Relaxed structures from a DFT study of ZnEt2 adsorbed on GaN(0001), with OH on three in four of the top Ga atoms and H2O on the rest

They can include metastable forms and reference structures, such as a clean host or a free molecule. Learned potentials proposed many of the starting structures, and made any amorphous part.

A slab (C4Ga48H34N48O12Zn), relaxed in r2SCAN+rVV10 with the first 57 atoms held:
147
Lattice="11.0056 0 0 -5.5028 9.5311 0 0 0 36" pbc="T T F"
H 1.828 0.011 5
H -0.904 1.588 5.001
H 1.827 3.166 5.001
H 7.331 3.188 5
H 4.599 4.765 5.001
H 7.33 6.343 5
H 1.828 6.365 5.001
H -0.904 7.942 5.001
H 1.827 9.52 5.001
N 7.339 0.003 6.021
N 4.586 1.588 5.954
N 10.085 1.588 6.021
N 1.836 3.18 6.021
N 7.339 3.174 6.02
N -0.917 4.766 5.954
N 4.582 4.765 6.021
N -3.667 6.357 6.02
N 1.836 6.351 6.021
N -0.921 7.942 6.021
N 4.586 7.942 5.954
N -3.667 9.528 6.02
Ga 3.708 0.068 6.604
Ga 0.917 1.588 6.64
Ga 6.341 1.589 6.604
Ga 3.708 3.109 6.604
Ga -1.795 3.245 6.604
Ga 0.839 4.766 6.604
Ga 6.42 4.765 6.64
Ga -1.795 6.286 6.604
Ga 3.708 6.422 6.604
Ga 0.917 7.942 6.64
Ga 6.342 7.943 6.604
Ga 3.708 9.463 6.603
N 3.668 0 8.56
N 9.171 0 8.56
N 0.917 1.589 8.56
N 6.42 1.589 8.56
N -1.834 3.177 8.56
N 3.668 3.177 8.56
N 0.917 4.766 8.56
N 6.42 4.766 8.56
N -1.834 6.354 8.56
N 3.668 6.354 8.56
N -4.586 7.943 8.56
N 0.917 7.943 8.56
Ga 1.834 0 9.198
Ga 7.337 0 9.198
Ga -0.917 1.589 9.198
Ga 4.586 1.589 9.198
Ga 1.834 3.177 9.198
Ga 7.337 3.177 9.198
Ga -0.917 4.766 9.198
Ga 4.586 4.766 9.198
Ga -3.668 6.354 9.198
Ga 1.834 6.354 9.198
Ga -0.917 7.943 9.198
Ga 4.586 7.943 9.198
N 1.83 0 11.143
N -0.912 1.601 11.138
N 4.588 1.584 11.147
N 1.836 3.17 11.145
N 7.337 3.169 11.139
N -0.916 4.776 11.143
N 4.591 4.77 11.138
N 1.83 6.35 11.137
N 7.337 6.35 11.143
N -0.918 7.944 11.142
N 4.589 7.952 11.138
N 1.828 9.522 11.139
Ga 9.168 0.014 11.769
Ga 0.915 1.584 11.798
Ga 6.422 1.579 11.799
Ga -1.833 3.191 11.791
Ga 3.676 3.177 11.774
Ga 0.915 4.76 11.792
Ga 6.428 4.756 11.786
Ga -1.835 6.359 11.805
Ga 3.665 6.365 11.764
Ga -4.582 7.94 11.791
Ga 0.912 7.933 11.799
Ga -1.84 9.528 11.797
N 9.172 0.027 13.701
N 0.916 1.588 13.748
N -1.836 3.203 13.725
N 3.689 3.189 13.726
N 0.922 4.746 13.741
N 6.425 4.741 13.724
N 3.676 6.38 13.704
N 0.914 7.913 13.736
N 6.42 7.938 13.744
N -1.852 9.53 13.74
N 6.424 1.562 13.752
N -1.846 6.363 13.751
Ga 1.85 3.17 14.324
Ga 4.596 4.788 14.28
Ga 4.587 7.976 14.293
Ga 1.825 0.002 14.41
Ga -0.925 1.615 14.36
Ga 4.589 1.575 14.357
Ga 7.348 3.157 14.393
Ga -0.922 4.777 14.402
Ga 1.844 6.336 14.382
Ga 7.33 6.34 14.382
Ga -0.923 7.946 14.399
Ga 1.842 9.5 14.368
O 1.558 0.072 16.238
O -0.971 1.736 16.195
O 4.435 1.692 16.2
O 2.268 3.018 16.181
O 7.545 3.115 16.214
O -0.812 5.093 16.204
O 4.604 5.054 16.203
O 2.17 6.13 16.182
O 6.985 6.316 16.196
O 4.315 8.088 16.199
O -0.868 8.18 16.216
O 2.089 9.263 16.189
H 3.118 2.445 16.332
H 3.373 8.541 16.341
H 3.741 5.518 16.435
H 5.41 5.613 16.419
H 9.148 2.059 16.455
H 4.4 0.801 16.584
H 1.408 5.72 16.614
H 7.572 5.691 16.643
H 1.332 8.789 16.567
H 6.782 2.717 16.652
H -0.936 4.303 16.744
H -0.911 7.324 16.665
H 4.957 8.607 16.729
H -3.564 8.83 16.678
H 1.596 2.821 16.909
Zn 0.277 1.175 17.828
H 0.966 3.928 18.025
H 6.416 7.446 18.201
C 0.701 3.017 18.578
H -1.476 3.388 18.579
H 4.248 8.704 18.683
C 5.224 9.14 18.926
C 6.263 8.028 19.114
H 1.49 2.913 19.33
C -0.639 3.306 19.283
H -3.766 8.436 19.393
H 10.561 0.094 19.897
H -0.614 4.241 19.854
H 5.983 7.317 19.898
H -0.908 2.51 19.982

A slab (C4Ga48H34N48O12Zn), relaxed in r2SCAN+rVV10 with the first 57 atoms held:
147
Lattice="11.0056 0 0 -5.5028 9.5311 0 0 0 36" pbc="T T F"
H 1.828 0.011 5
H -0.904 1.588 5.001
H 1.827 3.166 5.001
H 7.331 3.188 5
H 4.599 4.765 5.001
H 7.33 6.343 5
H 1.828 6.365 5.001
H -0.904 7.942 5.001
H 1.827 9.52 5.001
N 7.339 0.003 6.021
N 4.586 1.588 5.954
N 10.085 1.588 6.021
N 1.836 3.18 6.021
N 7.339 3.174 6.02
N -0.917 4.766 5.954
N 4.582 4.765 6.021
N -3.667 6.357 6.02
N 1.836 6.351 6.021
N -0.921 7.942 6.021
N 4.586 7.942 5.954
N -3.667 9.528 6.02
Ga 3.708 0.068 6.604
Ga 0.917 1.588 6.64
Ga 6.341 1.589 6.604
Ga 3.708 3.109 6.604
Ga -1.795 3.245 6.604
Ga 0.839 4.766 6.604
Ga 6.42 4.765 6.64
Ga -1.795 6.286 6.604
Ga 3.708 6.422 6.604
Ga 0.917 7.942 6.64
Ga 6.342 7.943 6.604
Ga 3.708 9.463 6.603
N 3.668 0 8.56
N 9.171 0 8.56
N 0.917 1.589 8.56
N 6.42 1.589 8.56
N -1.834 3.177 8.56
N 3.668 3.177 8.56
N 0.917 4.766 8.56
N 6.42 4.766 8.56
N -1.834 6.354 8.56
N 3.668 6.354 8.56
N -4.586 7.943 8.56
N 0.917 7.943 8.56
Ga 1.834 0 9.198
Ga 7.337 0 9.198
Ga -0.917 1.589 9.198
Ga 4.586 1.589 9.198
Ga 1.834 3.177 9.198
Ga 7.337 3.177 9.198
Ga -0.917 4.766 9.198
Ga 4.586 4.766 9.198
Ga -3.668 6.354 9.198
Ga 1.834 6.354 9.198
Ga -0.917 7.943 9.198
Ga 4.586 7.943 9.198
N -0.911 1.601 11.13
N 1.833 3.173 11.141
N 7.334 3.163 11.144
N -0.918 4.774 11.14
N 4.587 4.77 11.14
N 7.338 6.34 11.134
N 1.829 6.357 11.14
N -0.914 7.944 11.147
N 4.587 7.954 11.134
N -3.66 9.527 11.136
N 1.824 9.528 11.149
N 4.588 1.589 11.159
Ga 9.17 0.02 11.767
Ga 0.919 1.576 11.781
Ga 6.418 1.582 11.826
Ga -1.833 3.188 11.788
Ga 3.668 3.181 11.78
Ga 0.913 4.766 11.784
Ga 6.426 4.752 11.785
Ga -1.837 6.358 11.799
Ga 3.666 6.368 11.765
Ga -4.578 7.934 11.767
Ga 0.914 7.937 11.813
Ga -1.832 9.527 11.809
N 9.184 0.039 13.698
N 0.932 1.567 13.713
N -1.833 3.197 13.72
N 3.662 3.204 13.738
N 6.418 4.733 13.72
N 0.917 4.759 13.73
N -1.851 6.361 13.741
N 3.677 6.387 13.709
N 6.427 7.922 13.698
N 6.416 1.567 13.803
N 0.918 7.921 13.763
N -1.834 9.527 13.762
Ga 1.819 3.168 14.3
Ga 4.594 4.79 14.292
Ga 4.601 7.98 14.267
Ga -0.902 1.621 14.363
Ga 4.565 1.597 14.396
Ga 7.358 3.166 14.411
Ga -0.923 4.774 14.383
Ga 1.849 6.336 14.391
Ga 7.322 6.337 14.37
Ga -0.924 7.938 14.411
Ga -3.673 9.509 14.387
Ga 1.865 9.5 14.391
O -0.659 1.809 16.171
O 4.21 1.875 16.177
O 1.85 2.905 16.222
O 7.655 3.269 16.22
O -0.758 5.061 16.191
O 4.627 5.095 16.202
O 2.197 6.099 16.186
O 6.963 6.306 16.184
O 4.644 8.229 16.185
O 2.27 9.301 16.178
O -3.975 9.404 16.202
O -0.922 7.902 16.262
H 2.71 2.393 16.416
H 3.757 5.551 16.431
H 5.441 5.668 16.388
H 3.787 8.724 16.399
H 5.469 8.777 16.39
H 1.043 2.383 16.474
H -0.956 6.954 16.498
H 9.511 2.063 16.59
H 1.464 5.639 16.618
H 7.502 5.628 16.618
H -3.454 8.69 16.601
H -1.197 4.373 16.703
H 1.611 8.791 16.665
H 4.589 1.261 16.828
H 6.907 2.988 16.76
H 6.234 0.953 17.681
H -1.985 5.812 18.262
Zn -1.3 8.871 18.309
H -3.629 7.775 18.354
C 5.646 0.663 18.559
H 4.579 2.563 18.779
C -2.739 7.736 18.989
H 6.362 0.078 19.156
C -2.334 6.271 19.192
C 5.24 1.911 19.356
H -3.163 5.657 19.563
H 6.106 2.513 19.654
H -1.517 6.169 19.91
H -3.055 8.16 19.949
H 4.705 1.649 20.271

A slab (C4Ga48H34N48O12Zn), relaxed in r2SCAN+rVV10 with the first 57 atoms held:
147
Lattice="11.0056 0 0 -5.5028 9.5311 0 0 0 36" pbc="T T F"
H 1.828 0.011 5
H -0.904 1.588 5.001
H 1.827 3.166 5.001
H 7.331 3.188 5
H 4.599 4.765 5.001
H 7.33 6.343 5
H 1.828 6.365 5.001
H -0.904 7.942 5.001
H 1.827 9.52 5.001
N 7.339 0.003 6.021
N 4.586 1.588 5.954
N 10.085 1.588 6.021
N 1.836 3.18 6.021
N 7.339 3.174 6.02
N -0.917 4.766 5.954
N 4.582 4.765 6.021
N -3.667 6.357 6.02
N 1.836 6.351 6.021
N -0.921 7.942 6.021
N 4.586 7.942 5.954
N -3.667 9.528 6.02
Ga 3.708 0.068 6.604
Ga 0.917 1.588 6.64
Ga 6.341 1.589 6.604
Ga 3.708 3.109 6.604
Ga -1.795 3.245 6.604
Ga 0.839 4.766 6.604
Ga 6.42 4.765 6.64
Ga -1.795 6.286 6.604
Ga 3.708 6.422 6.604
Ga 0.917 7.942 6.64
Ga 6.342 7.943 6.604
Ga 3.708 9.463 6.603
N 3.668 0 8.56
N 9.171 0 8.56
N 0.917 1.589 8.56
N 6.42 1.589 8.56
N -1.834 3.177 8.56
N 3.668 3.177 8.56
N 0.917 4.766 8.56
N 6.42 4.766 8.56
N -1.834 6.354 8.56
N 3.668 6.354 8.56
N -4.586 7.943 8.56
N 0.917 7.943 8.56
Ga 1.834 0 9.198
Ga 7.337 0 9.198
Ga -0.917 1.589 9.198
Ga 4.586 1.589 9.198
Ga 1.834 3.177 9.198
Ga 7.337 3.177 9.198
Ga -0.917 4.766 9.198
Ga 4.586 4.766 9.198
Ga -3.668 6.354 9.198
Ga 1.834 6.354 9.198
Ga -0.917 7.943 9.198
Ga 4.586 7.943 9.198
N -0.916 1.606 11.14
N 4.59 1.59 11.143
N 1.836 3.169 11.139
N -0.919 4.769 11.146
N 4.588 4.771 11.144
N 7.337 6.343 11.137
N 1.831 6.353 11.141
N -0.911 7.942 11.138
N 4.582 7.953 11.138
N -3.669 9.525 11.13
N 1.829 9.525 11.144
N 7.336 3.171 11.152
Ga 9.17 0.021 11.775
Ga 0.918 1.575 11.782
Ga 6.419 1.579 11.807
Ga -1.835 3.191 11.813
Ga 3.672 3.176 11.778
Ga 0.915 4.76 11.785
Ga 6.423 4.76 11.795
Ga -1.834 6.36 11.796
Ga 3.664 6.365 11.775
Ga 0.915 7.936 11.806
Ga 6.422 7.934 11.77
Ga -1.834 9.529 11.782
N 3.665 0 13.71
N 9.181 0.041 13.712
N 0.93 1.563 13.715
N 3.678 3.19 13.729
N 0.926 4.744 13.727
N 6.419 4.752 13.743
N -1.844 6.367 13.733
N 3.674 6.383 13.725
N 6.416 7.925 13.706
N 6.415 1.56 13.766
N -1.842 3.206 13.772
N 0.918 7.92 13.752
Ga 1.838 3.158 14.297
Ga 4.594 4.787 14.316
Ga 4.596 7.976 14.28
Ga -0.897 1.621 14.382
Ga 4.567 1.579 14.372
Ga 7.326 3.159 14.393
Ga -0.907 4.796 14.41
Ga 1.838 6.335 14.385
Ga 7.333 6.346 14.379
Ga -0.928 7.95 14.388
Ga -3.658 9.502 14.369
Ga 1.852 9.503 14.381
O -0.553 1.731 16.188
O 4.345 1.679 16.205
O 1.897 2.855 16.219
O 7.245 3.149 16.239
O 4.293 4.904 16.172
O -0.567 5.129 16.167
O 2.082 6.143 16.205
O 7.203 6.232 16.212
O 4.537 8.246 16.207
O -0.957 8.265 16.202
O -3.791 9.255 16.191
O 2.212 9.355 16.193
H 2.726 2.335 16.435
H 3.422 5.403 16.396
H 3.645 8.727 16.384
H 1.068 2.346 16.456
H 6.59 2.501 16.536
H 5.29 8.797 16.512
H -2.909 9.058 16.543
H 4.471 0.795 16.584
H 1.291 5.701 16.564
H -3.825 7.126 16.584
H 9.715 2.087 16.698
H -0.843 7.428 16.675
H 1.536 8.841 16.654
H -1.278 4.936 16.802
H 4.936 4.793 16.947
Zn 7.205 4.685 17.769
H 4.372 6.555 18.309
H -1.256 4.032 18.393
H 4.577 3.979 18.475
H -1.193 6.606 18.477
C 5.401 4.659 18.725
C -2.085 4.627 18.799
C 4.852 6.031 19.14
C -1.554 5.977 19.296
H 5.653 6.686 19.494
H 5.836 4.18 19.613
H 8.598 4.043 19.672
H -2.336 6.552 19.8
H 4.114 5.966 19.947
H -0.723 5.879 20.003

A slab (C4Ga48H34N48O12Zn), relaxed in r2SCAN+rVV10 with the first 57 atoms held:
147
Lattice="11.0056 0 0 -5.5028 9.5311 0 0 0 36" pbc="T T F"
H 1.828 0.011 5
H -0.904 1.588 5.001
H 1.827 3.166 5.001
H 7.331 3.188 5
H 4.599 4.765 5.001
H 7.33 6.343 5
H 1.828 6.365 5.001
H -0.904 7.942 5.001
H 1.827 9.52 5.001
N 7.339 0.003 6.021
N 4.586 1.588 5.954
N 10.085 1.588 6.021
N 1.836 3.18 6.021
N 7.339 3.174 6.02
N -0.917 4.766 5.954
N 4.582 4.765 6.021
N -3.667 6.357 6.02
N 1.836 6.351 6.021
N -0.921 7.942 6.021
N 4.586 7.942 5.954
N -3.667 9.528 6.02
Ga 3.708 0.068 6.604
Ga 0.917 1.588 6.64
Ga 6.341 1.589 6.604
Ga 3.708 3.109 6.604
Ga -1.795 3.245 6.604
Ga 0.839 4.766 6.604
Ga 6.42 4.765 6.64
Ga -1.795 6.286 6.604
Ga 3.708 6.422 6.604
Ga 0.917 7.942 6.64
Ga 6.342 7.943 6.604
Ga 3.708 9.463 6.603
N 3.668 0 8.56
N 9.171 0 8.56
N 0.917 1.589 8.56
N 6.42 1.589 8.56
N -1.834 3.177 8.56
N 3.668 3.177 8.56
N 0.917 4.766 8.56
N 6.42 4.766 8.56
N -1.834 6.354 8.56
N 3.668 6.354 8.56
N -4.586 7.943 8.56
N 0.917 7.943 8.56
Ga 1.834 0 9.198
Ga 7.337 0 9.198
Ga -0.917 1.589 9.198
Ga 4.586 1.589 9.198
Ga 1.834 3.177 9.198
Ga 7.337 3.177 9.198
Ga -0.917 4.766 9.198
Ga 4.586 4.766 9.198
Ga -3.668 6.354 9.198
Ga 1.834 6.354 9.198
Ga -0.917 7.943 9.198
Ga 4.586 7.943 9.198
N -0.914 1.601 11.13
N 1.837 3.173 11.144
N 7.336 3.162 11.145
N -0.917 4.775 11.139
N 4.585 4.768 11.143
N 7.338 6.341 11.131
N 1.828 6.358 11.141
N -0.913 7.944 11.146
N 4.585 7.955 11.134
N -3.664 9.525 11.13
N 4.591 1.593 11.156
N 1.822 9.529 11.153
Ga 3.669 0 11.795
Ga 9.167 0.02 11.77
Ga 0.918 1.574 11.774
Ga 6.418 1.584 11.833
Ga -1.831 3.19 11.789
Ga 3.67 3.177 11.791
Ga 0.913 4.766 11.786
Ga 6.428 4.753 11.779
Ga -1.838 6.358 11.799
Ga 3.664 6.369 11.764
Ga -4.579 7.932 11.765
Ga 0.914 7.937 11.82
N 3.662 0.006 13.73
N 9.177 0.037 13.703
N 0.927 1.563 13.702
N -1.827 3.201 13.722
N 6.421 4.736 13.71
N 0.92 4.756 13.73
N -1.854 6.36 13.74
N 3.675 6.389 13.708
N 6.425 7.921 13.697
N 6.413 1.575 13.816
N 3.667 3.196 13.766
N 0.915 7.919 13.774
Ga 1.816 3.162 14.3
Ga 4.598 4.795 14.279
Ga 4.599 7.98 14.267
Ga -0.904 1.619 14.351
Ga 4.559 1.584 14.419
Ga 7.361 3.174 14.403
Ga -0.916 4.782 14.399
Ga 1.85 6.332 14.399
Ga 7.32 6.34 14.375
Ga -0.939 7.945 14.395
Ga -3.67 9.509 14.37
Ga 1.857 9.502 14.407
O 4.228 1.628 16.249
O -0.627 1.787 16.166
O 1.75 2.851 16.211
O 7.674 3.393 16.206
O -0.694 5.076 16.194
O 4.657 5.069 16.187
O 2.214 6.072 16.184
O 6.982 6.231 16.197
O -1.052 8.18 16.209
O 4.683 8.219 16.186
O -3.949 9.37 16.192
O 2.289 9.361 16.189
H 0.866 2.386 16.405
H 3.79 5.512 16.444
H 5.479 5.65 16.364
H 3.858 8.735 16.431
H 5.54 8.73 16.386
H 2.518 2.274 16.465
H 7.408 5.413 16.508
H 4.287 0.711 16.57
H 9.588 2.143 16.596
H 1.47 5.643 16.631
H -3.303 8.749 16.561
H -1.305 4.548 16.719
H -0.959 7.325 16.654
H 1.602 8.959 16.735
H 7.074 2.913 16.794
H 7.137 1.502 17.898
H 2.807 4.089 18.032
H -0.078 9.216 18.329
Zn 4.903 2.735 18.521
C 6.458 1.577 18.752
H 4.519 5.827 18.808
C 3.423 3.928 18.919
C 6.015 0.152 19.123
H 1.368 9.026 19.319
C 3.872 5.277 19.497
H 7.06 1.995 19.567
H 2.768 3.425 19.641
H 3.024 5.931 19.724
H 5.395 0.136 20.023
H 4.438 5.154 20.424

A slab (C4Ga48H34N48O12Zn), relaxed in r2SCAN+rVV10 with the first 57 atoms held:
147
Lattice="11.0056 0 0 -5.5028 9.5311 0 0 0 36" pbc="T T F"
H 1.828 0.011 5
H -0.904 1.588 5.001
H 1.827 3.166 5.001
H 7.331 3.188 5
H 4.599 4.765 5.001
H 7.33 6.343 5
H 1.828 6.365 5.001
H -0.904 7.942 5.001
H 1.827 9.52 5.001
N 7.339 0.003 6.021
N 4.586 1.588 5.954
N 10.085 1.588 6.021
N 1.836 3.18 6.021
N 7.339 3.174 6.02
N -0.917 4.766 5.954
N 4.582 4.765 6.021
N -3.667 6.357 6.02
N 1.836 6.351 6.021
N -0.921 7.942 6.021
N 4.586 7.942 5.954
N -3.667 9.528 6.02
Ga 3.708 0.068 6.604
Ga 0.917 1.588 6.64
Ga 6.341 1.589 6.604
Ga 3.708 3.109 6.604
Ga -1.795 3.245 6.604
Ga 0.839 4.766 6.604
Ga 6.42 4.765 6.64
Ga -1.795 6.286 6.604
Ga 3.708 6.422 6.604
Ga 0.917 7.942 6.64
Ga 6.342 7.943 6.604
Ga 3.708 9.463 6.603
N 3.668 0 8.56
N 9.171 0 8.56
N 0.917 1.589 8.56
N 6.42 1.589 8.56
N -1.834 3.177 8.56
N 3.668 3.177 8.56
N 0.917 4.766 8.56
N 6.42 4.766 8.56
N -1.834 6.354 8.56
N 3.668 6.354 8.56
N -4.586 7.943 8.56
N 0.917 7.943 8.56
Ga 1.834 0 9.198
Ga 7.337 0 9.198
Ga -0.917 1.589 9.198
Ga 4.586 1.589 9.198
Ga 1.834 3.177 9.198
Ga 7.337 3.177 9.198
Ga -0.917 4.766 9.198
Ga 4.586 4.766 9.198
Ga -3.668 6.354 9.198
Ga 1.834 6.354 9.198
Ga -0.917 7.943 9.198
Ga 4.586 7.943 9.198
N 1.843 0 11.143
N 10.086 1.59 11.135
N 1.834 3.176 11.148
N 7.336 3.177 11.141
N -0.916 4.778 11.148
N 1.839 6.361 11.143
N 4.6 7.947 11.139
N 1.818 9.52 11.137
N 4.588 1.594 11.151
N 4.59 4.767 11.154
N 7.336 6.349 11.156
N -0.922 7.936 11.156
Ga 3.678 0.004 11.801
Ga 0.915 1.579 11.764
Ga 6.425 1.585 11.794
Ga -1.834 3.187 11.768
Ga 3.671 3.176 11.787
Ga 0.918 4.776 11.777
Ga 6.427 4.758 11.801
Ga -1.842 6.353 11.822
Ga 3.676 6.371 11.778
Ga -4.574 7.947 11.8
Ga 0.908 7.935 11.807
Ga 3.654 9.524 11.755
N 3.688 0.017 13.749
N 0.903 1.581 13.709
N 6.432 1.579 13.737
N -1.826 3.186 13.708
N 0.927 4.777 13.728
N 3.694 6.391 13.726
N 3.645 9.528 13.683
N 3.656 3.189 13.77
N 6.423 4.741 13.76
N -1.851 6.336 13.802
N 0.904 7.918 13.76
N -4.559 7.959 13.754
Ga 10.066 1.58 14.243
Ga 1.81 3.176 14.285
Ga 4.586 4.785 14.302
Ga 1.859 0.021 14.389
Ga 4.611 1.599 14.394
Ga 7.358 3.151 14.391
Ga -0.899 4.749 14.382
Ga 1.861 6.355 14.374
Ga 7.313 6.353 14.414
Ga -0.929 7.947 14.411
Ga 4.604 7.992 14.36
Ga 1.824 9.517 14.381
O 1.847 0.454 16.193
O 9.94 1.454 16.174
O 4.905 1.754 16.221
O 1.623 3.01 16.221
O 7.749 3.098 16.201
O -0.609 4.572 16.213
O 4.552 5.047 16.232
O 2.21 6.193 16.186
O 6.84 6.377 16.223
O -1.11 8.136 16.245
O 4.589 8.39 16.175
O 1.804 9.504 16.233
H 9.958 0.452 16.375
H 9.065 1.851 16.432
H 1.617 2.001 16.405
H 3.695 5.552 16.431
H 5.372 5.597 16.435
H 0.757 3.446 16.457
H -1.397 4.203 16.639
H 5.391 8.069 16.612
H 2.327 8.761 16.575
H 4.212 2.22 16.704
H 6.991 2.76 16.701
H 1.461 5.907 16.722
H -0.983 7.315 16.739
H -2.958 9.523 16.681
H 7.473 5.946 16.807
Zn 5.563 0.101 17.576
H -1.157 2.793 18.501
H 8.405 1.795 18.63
H 0.269 0.677 18.731
H 4.311 9.231 18.907
C 9.12 2.387 19.214
H 7.869 4.164 19.181
C 10.542 0.307 19.455
C 8.386 3.527 19.904
C 9.849 1.456 20.175
H 5.563 9.181 20.151
H -1.932 4.156 20.473
H 7.634 3.142 20.597
H -0.425 2.031 20.753
H 9.13 1.058 20.899

The free adsorbate (C4H10Zn), relaxed in r2SCAN+rVV10:
15
C4H10Zn
Zn -0.061 -0.001 -0.25
C -0.644 2.788 0.365
C 0.341 1.881 -0.382
H -0.381 3.846 0.268
H -1.664 2.677 -0.012
H -0.674 2.563 1.433
H 1.358 2.046 -0.007
H 0.373 2.155 -1.442
C 0.758 -2.788 0.063
C -0.468 -1.882 -0.104
H 1.327 -2.541 0.961
H 0.478 -3.843 0.141
H 1.445 -2.702 -0.782
H -1.035 -2.18 -0.992
H -1.152 -2.021 0.74
